Relaxed structures: monolayer Sb2Te3 on Sn(101)

The learned potential PET-MAD placed the sheet on the contact. DFT then relaxed the sheet and the contact's outer planes.

The sheet on a slab of the contact (Sb24Sn80Te36), relaxed in r2SCAN+rVV10:
140
Lattice="-8.5266 7.3843 0 -8.5266 -14.7685 0 0 0 33.575" pbc="T T F"
Sn -9.532 -11.562 7.028
Sn -13.795 -7.869 7.028
Sn -9.532 -7.131 7.028
Sn -5.269 -6.393 7.028
Sn -13.795 -3.439 7.028
Sn -9.532 -2.7 7.028
Sn -5.269 -1.962 7.028
Sn -1.005 -1.224 7.028
Sn -9.532 1.73 7.028
Sn -5.269 2.469 7.028
Sn -11.422 -9.423 7.791
Sn -7.158 -8.684 7.791
Sn -15.685 -5.73 7.791
Sn -11.422 -4.992 7.791
Sn -7.158 -4.254 7.791
Sn -2.895 -3.515 7.791
Sn -11.422 -0.561 7.791
Sn -7.158 0.177 7.791
Sn -2.895 0.915 7.791
Sn -7.158 4.607 7.791
Sn -8.567 -10.39 9.73
Sn -12.83 -6.698 9.73
Sn -8.567 -5.959 9.73
Sn -4.304 -5.221 9.73
Sn -12.83 -2.267 9.73
Sn -8.567 -1.529 9.73
Sn -4.304 -0.79 9.73
Sn -0.04 -0.052 9.73
Sn -8.567 2.902 9.73
Sn -4.304 3.64 9.73
Sn -10.457 -12.681 10.612
Sn -14.72 -8.989 10.612
Sn -10.457 -8.251 10.612
Sn -6.193 -7.512 10.612
Sn -14.72 -4.559 10.612
Sn -10.457 -3.82 10.612
Sn -6.193 -3.082 10.612
Sn -1.93 -2.344 10.612
Sn -10.457 0.61 10.612
Sn -6.193 1.349 10.612
Sn -11.865 -9.957 12.658
Sn -7.602 -9.218 12.658
Sn -16.129 -6.264 12.658
Sn -11.865 -5.526 12.658
Sn -7.602 -4.788 12.658
Sn -3.339 -4.049 12.658
Sn -11.865 -1.095 12.658
Sn -7.602 -0.357 12.658
Sn -3.339 0.381 12.658
Sn -7.602 4.074 12.658
Sn -9.492 -11.51 13.523
Sn -13.755 -7.818 13.523
Sn -9.492 -7.079 13.523
Sn -5.228 -6.341 13.523
Sn -13.755 -3.387 13.523
Sn -9.492 -2.649 13.523
Sn -5.228 -1.91 13.523
Sn -0.965 -1.172 13.523
Sn -9.492 1.782 13.523
Sn -5.228 2.52 13.523
Sn -10.98 -8.903 15.418
Sn -6.73 -8.226 15.397
Sn -15.315 -5.237 15.413
Sn -11.041 -4.49 15.422
Sn -6.776 -3.723 15.433
Sn -2.502 -2.944 15.442
Sn -11.065 -0.12 15.413
Sn -6.835 0.627 15.429
Sn -2.552 1.388 15.425
Sn -6.749 5.174 15.438
Sn -12.772 -11.048 16.199
Sn -8.514 -5.935 16.204
Sn -4.227 -5.147 16.157
Sn -8.5 2.994 16.151
Sn -8.525 -10.356 16.326
Sn -12.82 -6.67 16.271
Sn -4.342 -0.763 16.329
Sn -0.056 -0.001 16.309
Sn -12.83 -2.288 16.397
Sn -8.605 -1.549 16.367
Te -9.022 -12.26 19.08
Te -6.887 -8.557 19.133
Te -11.15 -8.543 19.14
Te -13.279 -4.871 19.107
Te -11.145 -1.184 19.147
Te -4.775 2.516 19.108
Te -15.417 -8.533 19.157
Te -4.773 -4.859 19.189
Te -9.027 -4.846 19.157
Te -6.874 -1.174 19.178
Te -2.619 -1.154 19.181
Te -9.04 2.517 19.166
Sb -11.136 -11.007 20.834
Sb -6.899 -11.012 20.838
Sb -4.762 -7.363 20.885
Sb -13.274 -7.307 20.875
Sb -9.015 -7.327 20.872
Sb -11.201 -3.625 20.886
Sb -6.941 -3.613 20.937
Sb -2.635 -3.614 20.939
Sb -9.014 0.01 20.912
Sb -4.736 0.042 20.919
Sb -0.478 0.079 20.893
Sb -6.869 3.767 20.883
Te -9.028 -9.796 22.842
Te -13.279 -9.802 22.86
Te -15.405 -6.089 22.876
Te -11.15 -6.09 22.87
Te -6.895 -6.09 22.876
Te -13.308 -2.401 22.861
Te -9.04 -2.386 22.884
Te -4.761 -2.393 22.906
Te -11.158 1.294 22.892
Te -6.887 1.296 22.907
Te -2.616 1.296 22.896
Te -9.019 4.973 22.9
Sb -9.03 2.54 24.849
Sb -9.027 -12.257 24.86
Sb -15.415 -8.551 24.873
Sb -11.146 -8.568 24.863
Sb -6.884 -8.568 24.88
Sb -13.28 -4.879 24.866
Sb -9.015 -4.876 24.885
Sb -4.757 -4.853 24.875
Sb -11.164 -1.165 24.915
Sb -6.911 -1.15 24.912
Sb -2.639 -1.154 24.888
Sb -4.771 2.522 24.851
Te -11.137 -11.005 26.567
Te -6.877 -11.008 26.569
Te -13.272 -7.318 26.565
Te -9.031 -7.322 26.57
Te -4.784 -7.333 26.587
Te -11.155 -3.636 26.581
Te -6.897 -3.641 26.585
Te -2.635 -3.632 26.576
Te -9.046 0.052 26.596
Te -4.766 0.069 26.59
Te -0.479 0.072 26.576
Te -6.887 3.76 26.569

The sheet on a slab of the contact (Sb24Sn100Te36), relaxed in r2SCAN+rVV10:
160
Lattice="-8.5266 7.3843 0 -8.5266 -14.7685 0 0 0 36.3774" pbc="T T F"
Sn -10.497 -12.733 6.986
Sn -14.76 -9.041 6.986
Sn -10.497 -8.303 6.986
Sn -6.234 -7.564 6.986
Sn -14.76 -4.611 6.986
Sn -10.497 -3.872 6.986
Sn -6.234 -3.134 6.986
Sn -1.97 -2.395 6.986
Sn -10.497 0.558 6.986
Sn -6.234 1.297 6.986
Sn -12.387 -10.594 7.765
Sn -8.123 -9.856 7.765
Sn -16.65 -6.902 7.765
Sn -12.387 -6.164 7.765
Sn -8.123 -5.425 7.765
Sn -3.86 -4.687 7.765
Sn -12.387 -1.733 7.765
Sn -8.123 -0.995 7.765
Sn -3.86 -0.256 7.765
Sn -8.123 3.436 7.765
Sn -9.532 -11.562 9.699
Sn -13.795 -7.869 9.699
Sn -9.532 -7.131 9.699
Sn -5.269 -6.393 9.699
Sn -13.795 -3.439 9.699
Sn -9.532 -2.7 9.699
Sn -5.269 -1.962 9.699
Sn -1.005 -1.224 9.699
Sn -9.532 1.73 9.699
Sn -5.269 2.469 9.699
Sn -11.422 -9.423 10.584
Sn -7.158 -8.684 10.584
Sn -15.685 -5.73 10.584
Sn -11.422 -4.992 10.584
Sn -7.158 -4.254 10.584
Sn -2.895 -3.515 10.584
Sn -11.422 -0.561 10.584
Sn -7.158 0.177 10.584
Sn -2.895 0.915 10.584
Sn -7.158 4.607 10.584
Sn -8.567 -10.39 12.622
Sn -12.83 -6.698 12.622
Sn -8.567 -5.959 12.622
Sn -4.304 -5.221 12.622
Sn -12.83 -2.267 12.622
Sn -8.567 -1.529 12.622
Sn -4.304 -0.79 12.622
Sn -0.04 -0.052 12.622
Sn -8.567 2.902 12.622
Sn -4.304 3.64 12.622
Sn -10.457 -12.681 13.428
Sn -14.72 -8.989 13.428
Sn -10.457 -8.251 13.428
Sn -6.193 -7.512 13.428
Sn -14.72 -4.559 13.428
Sn -10.457 -3.82 13.428
Sn -6.193 -3.082 13.428
Sn -1.93 -2.344 13.428
Sn -10.457 0.61 13.428
Sn -6.193 1.349 13.428
Sn -11.865 -9.957 15.445
Sn -7.602 -9.218 15.445
Sn -16.129 -6.264 15.445
Sn -11.865 -5.526 15.445
Sn -7.602 -4.788 15.445
Sn -3.339 -4.049 15.445
Sn -11.865 -1.095 15.445
Sn -7.602 -0.357 15.445
Sn -3.339 0.381 15.445
Sn -7.602 4.074 15.445
Sn -9.492 -11.51 16.355
Sn -13.755 -7.818 16.355
Sn -9.492 -7.079 16.355
Sn -5.228 -6.341 16.355
Sn -13.755 -3.387 16.355
Sn -9.492 -2.649 16.355
Sn -5.228 -1.91 16.355
Sn -0.965 -1.172 16.355
Sn -9.492 1.782 16.355
Sn -5.228 2.52 16.355
Sn -10.955 -8.862 18.238
Sn -6.704 -8.202 18.21
Sn -15.301 -5.239 18.229
Sn -11.026 -4.48 18.244
Sn -11.048 -0.114 18.216
Sn -6.825 0.625 18.232
Sn -2.542 1.378 18.232
Sn -6.756 -3.703 18.259
Sn -2.464 -2.902 18.273
Sn -6.713 5.224 18.266
Sn -12.758 -11.042 19.013
Sn -8.515 -5.936 19.039
Sn -4.209 -5.127 18.964
Sn -8.475 3.015 18.963
Sn -8.52 -10.351 19.142
Sn -12.829 -6.671 19.123
Sn -12.831 -2.292 19.239
Sn -8.62 -1.567 19.214
Sn -4.367 -0.787 19.179
Sn -0.076 -0.01 19.167
Te -9.028 -12.26 21.903
Te -13.288 -4.861 21.936
Te -4.778 2.504 21.926
Te -6.907 -8.553 21.954
Te -15.406 -8.535 21.982
Te -11.157 -8.543 21.964
Te -4.792 -4.854 22.014
Te -9.041 -4.834 21.991
Te -11.161 -1.172 21.968
Te -6.874 -1.167 21.996
Te -2.603 -1.154 22
Te -9.053 2.504 21.986
Sb -11.142 -11.005 23.653
Sb -6.913 -11.003 23.663
Sb -13.279 -7.309 23.702
Sb -9.025 -7.319 23.698
Sb -4.769 -7.343 23.709
Sb -11.209 -3.612 23.717
Sb -9.014 0.026 23.731
Sb -4.736 0.04 23.735
Sb -0.48 0.069 23.718
Sb -6.872 3.765 23.702
Sb -6.946 -3.61 23.766
Sb -2.641 -3.618 23.761
Te -13.286 -9.804 25.671
Te -9.039 -9.797 25.662
Te -15.402 -6.084 25.705
Te -11.154 -6.083 25.697
Te -6.907 -6.087 25.695
Te -13.317 -2.397 25.682
Te -9.045 -2.385 25.706
Te -4.761 -2.387 25.709
Te -11.17 1.292 25.697
Te -6.889 1.291 25.704
Te -2.611 1.295 25.709
Te -9.018 4.976 25.697
Sb -9.029 -12.253 27.677
Sb -11.154 -8.556 27.678
Sb -6.9 -8.563 27.693
Sb -15.413 -8.544 27.683
Sb -13.293 -4.868 27.678
Sb -9.028 -4.864 27.694
Sb -4.762 -4.856 27.695
Sb -11.169 -1.17 27.723
Sb -6.903 -1.156 27.724
Sb -2.63 -1.152 27.699
Sb -9.029 2.532 27.675
Sb -4.768 2.523 27.674
Te -11.153 -11.01 29.375
Te -6.89 -11.006 29.384
Te -13.28 -7.321 29.375
Te -9.039 -7.322 29.379
Te -4.787 -7.322 29.39
Te -11.158 -3.625 29.396
Te -6.898 -3.634 29.398
Te -2.634 -3.637 29.388
Te -9.041 0.057 29.399
Te -4.757 0.062 29.399
Te -0.48 0.065 29.387
Te -6.895 3.751 29.376
